Relaxed point defects in BiSbSiO6 (P312)

Each is one defect in a periodic cell, named by the atoms that it adds and removes. Nearby atoms may have rearranged, and its site needn't be the most stable one. Unless it was free, the lattice is the bulk crystal's, which may come from another functional.

F in place of one O atom (Bi8FO47Sb8Si8, charge -1), loosely relaxed in r2SCAN:
72
Lattice="0 0 -10.0102 -5.0244 -8.7026 0 -10.0489 0 0" pbc="T T T"
Bi -9.958 -8.674 -9.996
Bi -7.558 -4.476 -9.981
Bi -12.519 -4.343 -9.938
O -7.973 -8.657 -8.608
F -13.562 -7.942 -8.561
O -6.055 -6.997 -8.564
O -8.459 -6.164 -8.574
O -5.637 -4.146 -8.554
O -5.531 -1.584 -8.612
O -11.205 -7.12 -8.463
O -10.793 -1.794 -8.514
O -10.779 -4.345 -8.389
O -8.577 -3.265 -8.427
O -3.409 -2.847 -8.449
O -13.323 -5.684 -8.257
Sb -7.575 -1.455 -7.905
Si -7.498 -7.28 -7.529
Sb -5.078 -5.675 -7.457
Si -4.969 -2.795 -7.512
Sb -2.391 -1.476 -7.473
Sb -10.05 -5.899 -7.437
Si -9.993 -3.037 -7.428
Si -12.618 -7.088 -7.349
O -6.467 -2.561 -6.612
O -12.163 -8.559 -6.542
O -6.762 -8.569 -6.514
O -9.008 -7.304 -6.524
O -6.794 -5.971 -6.506
O -9.131 -1.836 -6.494
O -4.538 -4.131 -6.361
O -11.472 -2.794 -6.378
O -4.061 -1.642 -6.438
O -4.051 -6.951 -6.348
O -11.641 -6.098 -6.272
O -9.467 -4.387 -6.318
Bi -7.49 -4.174 -5.095
Bi -9.893 -0.111 -5.093
Bi -5.231 -0.072 -5.12
Bi -2.546 -4.346 -5
O -8.211 -8.574 -3.611
O -6.026 -7.16 -3.612
O -8.351 -5.947 -3.62
O -10.911 -1.666 -3.556
O -13.129 -8.61 -3.501
O -11.058 -7.158 -3.52
O -13.348 -6.053 -3.487
O -5.642 -4.268 -3.525
O -10.74 -4.217 -3.518
O -8.615 -2.755 -3.509
O -3.582 -2.796 -3.531
O -5.908 -1.747 -3.521
Si -7.527 -7.219 -2.638
Sb -2.564 -1.431 -2.572
Si -12.509 -7.276 -2.457
Sb -10.029 -5.786 -2.547
Sb -4.998 -5.84 -2.527
Si -10.095 -2.881 -2.494
Si -5.045 -2.948 -2.469
Sb -7.539 -1.475 -2.441
O -8.949 -7.079 -1.56
O -6.937 -8.59 -1.538
O -6.653 -6.106 -1.531
O -4.399 -4.268 -1.451
O -9.464 -4.222 -1.46
O -11.554 -2.706 -1.474
O -4.203 -1.674 -1.471
O -11.909 -8.629 -1.406
O -14.034 -7.176 -1.45
O -11.662 -6.086 -1.44
O -6.523 -2.823 -1.435
O -9.24 -1.663 -1.448
Bi -0.181 -0.017 -0.106

F in place of one O atom (Bi8FO47Sb8Si8, atomic moments summing to 0.8 μB), loosely relaxed in r2SCAN:
72
Lattice="0 0 -10.0102 -5.0244 -8.7026 0 -10.0489 0 0" pbc="T T T"
Bi -12.538 -4.337 -9.985
F -13.335 -8.198 -8.666
O -8.064 -8.624 -8.583
O -6.043 -7.077 -8.565
O -8.392 -6.09 -8.554
O -5.7 -1.654 -8.576
O -11.13 -7.114 -8.509
O -10.728 -4.302 -8.477
O -5.645 -4.199 -8.538
O -8.6 -3.016 -8.529
O -3.482 -2.81 -8.502
O -10.855 -1.742 -8.529
O -13.346 -5.844 -8.413
Sb -7.529 -1.505 -7.632
Si -7.504 -7.272 -7.519
Sb -10.026 -5.847 -7.481
Sb -5.043 -5.75 -7.494
Si -10.04 -2.973 -7.481
Si -4.978 -2.869 -7.499
Sb -2.457 -1.464 -7.489
Si -12.555 -7.125 -7.425
O -12.036 -8.56 -6.55
O -6.836 -8.588 -6.491
O -8.997 -7.216 -6.501
O -14.05 -7.073 -6.464
O -6.719 -6.026 -6.485
O -6.459 -2.71 -6.502
O -9.188 -1.769 -6.475
O -4.119 -1.671 -6.451
O -11.655 -6.055 -6.367
O -9.432 -4.307 -6.415
O -4.437 -4.207 -6.424
O -11.508 -2.802 -6.437
Bi -2.524 -4.35 -4.996
Bi -7.517 -4.303 -5.018
Bi -9.991 -0.051 -5.038
Bi -5.101 -0.023 -5.041
O -8.202 -8.59 -3.583
O -6.065 -7.144 -3.582
O -8.389 -6.001 -3.578
O -10.907 -1.673 -3.557
O -13.158 -8.605 -3.526
O -11.084 -7.138 -3.525
O -13.393 -6.056 -3.513
O -5.655 -4.257 -3.533
O -10.705 -4.225 -3.526
O -8.595 -2.77 -3.526
O -3.579 -2.796 -3.54
O -5.881 -1.71 -3.521
Si -7.551 -7.233 -2.58
Sb -2.549 -1.457 -2.555
Si -12.55 -7.271 -2.478
Sb -10.058 -5.791 -2.511
Sb -5.023 -5.825 -2.518
Si -10.068 -2.89 -2.501
Si -5.044 -2.93 -2.484
Sb -7.539 -1.462 -2.478
O -6.949 -8.598 -1.516
O -14.061 -7.17 -1.465
O -8.995 -7.114 -1.52
O -11.711 -6.067 -1.451
O -6.686 -6.086 -1.504
O -4.415 -4.263 -1.457
O -9.451 -4.231 -1.456
O -6.517 -2.8 -1.455
O -11.535 -2.728 -1.479
O -9.226 -1.673 -1.466
O -4.188 -1.696 -1.466
O -11.934 -8.613 -1.43
Bi -0.18 -0.016 -0.123
Bi -7.541 -4.411 -0.002
Bi -4.975 -0.001 -0.001

F in place of one O atom (Bi16FO95Sb16Si16, charge +1), loosely relaxed in r2SCAN:
144
Lattice="0 -8.7026 -10.0102 0 -8.7026 10.0102 -10.0489 -8.7026 0" pbc="T T T"
O -3.561 -11.478 -8.551
O -0.865 -10.393 -8.578
O -8.346 -14.771 -8.52
O -5.654 -12.95 -8.537
Sb -4.993 -14.493 -7.502
Si -5.028 -11.599 -7.512
Sb -2.52 -10.149 -7.523
Si -7.485 -15.847 -7.399
O -9.22 -19.053 -6.515
O -6.961 -17.292 -6.532
O -8.999 -15.856 -6.501
O -4.385 -12.928 -6.473
O -6.496 -11.474 -6.474
O -1.47 -11.471 -6.495
O -4.185 -10.379 -6.486
O -1.889 -8.592 -6.489
O -6.645 -14.717 -6.402
Bi -7.552 -13 -4.976
Bi -2.504 -13.038 -5.019
Bi -0.037 -8.7 -4.982
O -8.166 -17.288 -3.557
O -3.366 -14.732 -3.557
O -0.622 -12.944 -3.55
O -8.578 -20.182 -3.549
O -5.873 -19.091 -3.544
O -6.062 -15.833 -3.538
O -8.382 -14.734 -3.543
O -5.66 -12.932 -3.541
O -8.582 -11.46 -3.53
O -3.559 -11.473 -3.532
O -5.877 -10.382 -3.527
O -0.85 -10.391 -3.55
O -3.134 -8.589 -3.545
O -1.042 -7.12 -3.541
O -3.367 -6.044 -3.535
O -0.621 -4.234 -3.544
Sb -7.545 -18.851 -2.514
Si -7.543 -15.954 -2.511
Si -2.531 -15.938 -2.532
Sb -5.03 -14.496 -2.51
Sb -0.012 -14.503 -2.506
Si -5.032 -11.598 -2.501
Si 0 -11.606 -2.51
Sb -2.514 -10.151 -2.505
Sb -7.54 -10.142 -2.487
Si -2.515 -7.252 -2.505
Sb 0 -5.795 -2.502
Si -0.01 -2.898 -2.511
O -9.426 -21.646 -1.471
O -6.51 -20.183 -1.477
O -9.211 -19.091 -1.481
O -4.188 -19.097 -1.492
O -6.922 -17.292 -1.474
O -1.914 -17.311 -1.494
O -9.013 -15.828 -1.475
O -3.99 -15.835 -1.491
O -1.678 -14.755 -1.471
O -6.695 -14.738 -1.474
O -9.426 -12.93 -1.467
O -4.408 -12.937 -1.466
O -6.506 -11.476 -1.462
O -1.476 -11.481 -1.48
O -9.233 -10.373 -1.481
O -4.186 -10.378 -1.461
O -1.89 -8.588 -1.468
O -3.991 -7.134 -1.464
O -1.672 -6.034 -1.474
O -1.485 -2.765 -1.477
O -6.921 -8.587 -1.437
Bi -0.16 -17.416 -0.126
Bi -7.531 -21.742 -0.011
Bi -10.046 -17.406 0.003
Bi -5.045 -17.408 -0.004
Bi -7.531 -13.072 -0.013
Bi -2.516 -13.049 0
Bi -4.987 -8.702 -0.012
Bi -2.517 -4.351 -0.007
O -3.128 -17.291 1.435
O -1.039 -15.831 1.446
O -0.61 -12.951 1.441
O -8.57 -11.447 1.449
F -8.15 -8.643 1.377
O -0.615 -4.234 1.436
O -8.571 -20.183 1.464
O -5.876 -19.095 1.457
O -8.164 -17.29 1.467
O -6.061 -15.834 1.462
O -8.374 -14.74 1.465
O -3.353 -14.739 1.459
O -5.649 -12.935 1.472
O -3.552 -11.466 1.459
O -5.88 -10.385 1.492
O -0.839 -10.398 1.463
O -3.122 -8.591 1.462
O -6.079 -7.13 1.522
O -1.028 -7.125 1.469
O -3.35 -6.046 1.457
Sb -10.046 -23.216 2.48
Si -10.044 -20.318 2.493
Sb -7.538 -18.856 2.5
Si -7.534 -15.954 2.501
Si -2.511 -15.958 2.487
Sb -10.041 -14.491 2.493
Sb -5.02 -14.507 2.495
Si -4.997 -11.613 2.509
Sb -2.5 -10.152 2.502
Si -2.497 -7.254 2.5
Si -0.015 -2.893 2.467
Sb -7.513 -10.224 2.556
O -9.422 -21.661 3.525
O -9.203 -19.105 3.538
O -6.919 -17.293 3.541
O -9.005 -15.812 3.541
O -3.98 -15.835 3.523
O -1.655 -14.757 3.525
O -6.681 -14.746 3.536
O -9.415 -12.914 3.511
O -4.373 -12.949 3.531
O -1.472 -11.497 3.522
O -4.168 -10.387 3.54
O -1.875 -8.589 3.541
O -3.97 -7.127 3.539
O -1.661 -6.025 3.528
O -6.467 -11.503 3.58
Bi -10.032 -17.402 4.982
Bi -5.028 -17.405 4.997
Bi -7.549 -13.103 5.029
Bi -2.501 -13.081 4.983
Bi -4.998 -8.699 5.028
O -3.573 -11.504 6.445
O -8.165 -17.291 6.485
O -6.071 -15.839 6.485
O -8.389 -14.752 6.483
O -5.674 -12.952 6.468
O -0.859 -10.388 6.456
O -3.155 -8.595 6.452
O -1.05 -7.136 6.47
Si -7.543 -15.961 7.522
Sb -5.033 -14.51 7.508
Si -5.042 -11.614 7.497
Sb -2.539 -10.185 7.463
O -9.036 -15.839 8.545
O -6.702 -14.744 8.55
O -4.413 -12.944 8.539

F in place of one O atom (Bi8FO47Sb8Si8, charge +1), loosely relaxed in HSE06:
72
Lattice="0 0 -10.0102 -5.0244 -8.7026 0 -10.0489 0 0" pbc="T T T"
F -13.147 -8.634 -8.615
O -10.657 -4.246 -8.56
O -8.567 -2.724 -8.561
O -10.918 -1.687 -8.571
O -8.161 -8.592 -8.548
O -11.087 -7.117 -8.486
O -6.05 -7.137 -8.55
O -13.363 -6.057 -8.51
O -8.357 -6.03 -8.539
O -5.635 -4.253 -8.542
O -3.554 -2.766 -8.547
O -5.88 -1.691 -8.507
Si -7.52 -7.257 -7.51
Sb -10.005 -5.778 -7.507
Sb -5.01 -5.819 -7.523
Si -10.056 -2.885 -7.542
Si -4.994 -2.927 -7.5
Sb -2.517 -1.449 -7.514
Si -12.493 -7.147 -7.403
Sb -7.502 -1.53 -7.442
O -11.97 -8.597 -6.537
O -6.911 -8.602 -6.478
O -14.011 -7.16 -6.507
O -8.991 -7.11 -6.474
O -6.654 -6.06 -6.474
O -4.368 -4.269 -6.49
O -9.391 -4.202 -6.506
O -11.516 -2.773 -6.502
O -4.165 -1.703 -6.463
O -9.209 -1.637 -6.516
O -11.649 -6.008 -6.408
O -6.475 -2.826 -6.439
Bi -10.012 -8.694 -4.971
Bi -5.047 -8.698 -4.994
Bi -7.537 -4.397 -4.98
Bi -2.51 -4.319 -4.988
O -13.195 -8.589 -3.542
O -8.173 -8.601 -3.527
O -11.09 -7.135 -3.519
O -6.082 -7.121 -3.53
O -13.414 -6.025 -3.53
O -8.405 -6.047 -3.52
O -10.674 -4.25 -3.538
O -5.674 -4.24 -3.532
O -8.578 -2.769 -3.547
O -3.578 -2.774 -3.536
O -10.921 -1.69 -3.547
O -5.871 -1.663 -3.521
Si -12.576 -7.256 -2.503
Si -7.553 -7.239 -2.508
Sb -10.068 -5.806 -2.487
Sb -5.033 -5.795 -2.507
Si -10.05 -2.911 -2.52
Si -5.048 -2.898 -2.497
Sb -2.532 -1.474 -2.514
Sb -7.551 -1.443 -2.511
O -11.963 -8.598 -1.457
O -6.924 -8.611 -1.471
O -14.07 -7.139 -1.488
O -9.023 -7.142 -1.469
O -11.731 -6.042 -1.464
O -6.696 -6.049 -1.466
O -9.426 -4.245 -1.475
O -4.418 -4.239 -1.47
O -11.539 -2.784 -1.486
O -6.52 -2.769 -1.48
O -9.233 -1.68 -1.499
O -4.181 -1.683 -1.464
Bi -0.144 -0.021 -0.132
Bi -7.523 -4.354 -0.019
Bi -12.556 -4.346 -0.005
Bi -5.012 -0.007 -0.012

F in place of one O atom (Bi8FO47Sb8Si8, charge -1), loosely relaxed in HSE06:
72
Lattice="0 0 -10.0102 -5.0244 -8.7026 0 -10.0489 0 0" pbc="T T T"
Bi -7.57 -4.457 -9.965
Bi -4.943 -0.015 -9.992
Bi -12.528 -4.344 -9.914
O -8.001 -8.65 -8.588
F -13.529 -7.953 -8.571
O -8.448 -6.14 -8.555
O -5.535 -1.6 -8.608
O -11.184 -7.111 -8.463
O -6.052 -7.008 -8.549
O -5.64 -4.163 -8.549
O -10.815 -1.779 -8.512
O -10.779 -4.336 -8.397
O -8.594 -3.233 -8.446
O -3.409 -2.848 -8.447
O -13.33 -5.702 -8.277
Sb -7.578 -1.452 -7.847
Si -7.5 -7.275 -7.522
Sb -5.072 -5.687 -7.459
Si -4.971 -2.811 -7.511
Sb -2.402 -1.471 -7.474
Si -12.602 -7.096 -7.361
Sb -10.052 -5.887 -7.443
Si -10.006 -3.021 -7.439
O -6.474 -2.584 -6.611
O -6.779 -8.574 -6.506
O -12.126 -8.545 -6.529
O -9.01 -7.277 -6.513
O -6.778 -5.979 -6.496
O -9.151 -1.824 -6.493
O -4.041 -6.966 -6.368
O -4.526 -4.143 -6.376
O -11.486 -2.794 -6.389
O -4.069 -1.645 -6.445
O -11.647 -6.076 -6.294
O -9.459 -4.375 -6.34
Bi -7.508 -4.219 -5.074
Bi -9.909 -0.095 -5.088
Bi -5.198 -0.06 -5.108
Bi -2.54 -4.343 -4.987
O -8.197 -8.58 -3.593
O -6.029 -7.151 -3.6
O -8.363 -5.953 -3.609
O -10.913 -1.673 -3.558
O -13.134 -8.613 -3.506
O -11.061 -7.15 -3.526
O -13.361 -6.051 -3.488
O -5.64 -4.266 -3.529
O -10.729 -4.23 -3.523
O -8.609 -2.755 -3.511
O -3.576 -2.789 -3.529
O -5.903 -1.738 -3.522
Si -7.527 -7.218 -2.622
Sb -2.553 -1.436 -2.566
Si -12.514 -7.275 -2.465
Sb -10.036 -5.795 -2.533
Sb -5.003 -5.829 -2.525
Si -10.091 -2.885 -2.5
Si -5.044 -2.944 -2.475
Sb -7.535 -1.473 -2.455
O -8.95 -7.084 -1.557
O -6.922 -8.596 -1.531
O -14.046 -7.179 -1.466
O -11.668 -6.088 -1.45
O -6.654 -6.102 -1.529
O -4.403 -4.267 -1.461
O -9.46 -4.227 -1.471
O -11.549 -2.71 -1.484
O -9.235 -1.659 -1.462
O -4.194 -1.673 -1.477
O -11.915 -8.633 -1.42
O -6.524 -2.812 -1.445
Bi -0.155 -0.013 -0.125

F in place of one O atom (Bi8FO47Sb8Si8, atomic moments summing to 0.8 μB), relaxed in HSE06:
72
Lattice="0 0 -10.0102 -5.0244 -8.7026 0 -10.0489 0 0" pbc="T T T"
Bi -7.546 -4.409 -10.004
Bi -12.542 -4.344 -9.968
F -13.341 -8.193 -8.655
O -8.073 -8.626 -8.573
O -6.044 -7.074 -8.556
O -5.699 -1.656 -8.565
O -11.125 -7.109 -8.504
O -8.398 -6.083 -8.545
O -10.726 -4.299 -8.476
O -5.644 -4.203 -8.533
O -8.592 -3.006 -8.523
O -3.475 -2.813 -8.494
O -10.857 -1.735 -8.526
O -13.35 -5.842 -8.404
Sb -7.523 -1.507 -7.61
Si -7.506 -7.269 -7.518
Sb -10.03 -5.844 -7.48
Sb -5.045 -5.75 -7.491
Si -10.038 -2.966 -7.483
Si -4.973 -2.873 -7.498
Sb -2.453 -1.462 -7.491
Si -12.555 -7.132 -7.427
O -12.03 -8.562 -6.551
O -6.837 -8.589 -6.493
O -9.002 -7.211 -6.501
O -14.051 -7.069 -6.466
O -6.718 -6.023 -6.485
O -6.457 -2.715 -6.502
O -9.186 -1.763 -6.481
O -4.111 -1.67 -6.454
O -11.659 -6.054 -6.375
O -9.432 -4.307 -6.421
O -4.434 -4.211 -6.425
O -11.508 -2.797 -6.44
Bi -7.527 -4.316 -5.011
Bi -2.519 -4.348 -4.996
Bi -9.993 -0.05 -5.038
Bi -5.085 -0.023 -5.033
O -8.2 -8.596 -3.576
O -6.063 -7.143 -3.579
O -8.393 -6 -3.574
O -10.913 -1.674 -3.558
O -13.159 -8.608 -3.527
O -11.079 -7.137 -3.528
O -13.397 -6.054 -3.514
O -5.66 -4.259 -3.533
O -10.702 -4.234 -3.527
O -8.593 -2.768 -3.524
O -3.578 -2.794 -3.538
O -5.884 -1.708 -3.519
Si -7.55 -7.232 -2.578
Sb -2.547 -1.461 -2.553
Si -12.549 -7.271 -2.485
Sb -10.06 -5.795 -2.51
Sb -5.025 -5.822 -2.521
Si -10.07 -2.893 -2.505
Si -5.047 -2.931 -2.486
Sb -7.541 -1.462 -2.482
O -6.943 -8.602 -1.52
O -14.067 -7.171 -1.48
O -8.996 -7.116 -1.525
O -11.71 -6.067 -1.46
O -6.683 -6.085 -1.509
O -4.418 -4.266 -1.466
O -9.447 -4.236 -1.467
O -6.523 -2.797 -1.461
O -11.538 -2.732 -1.487
O -9.228 -1.668 -1.477
O -4.187 -1.69 -1.474
O -11.933 -8.617 -1.44
Bi -0.17 -0.006 -0.135
Bi -4.979 -0.015 -0.001
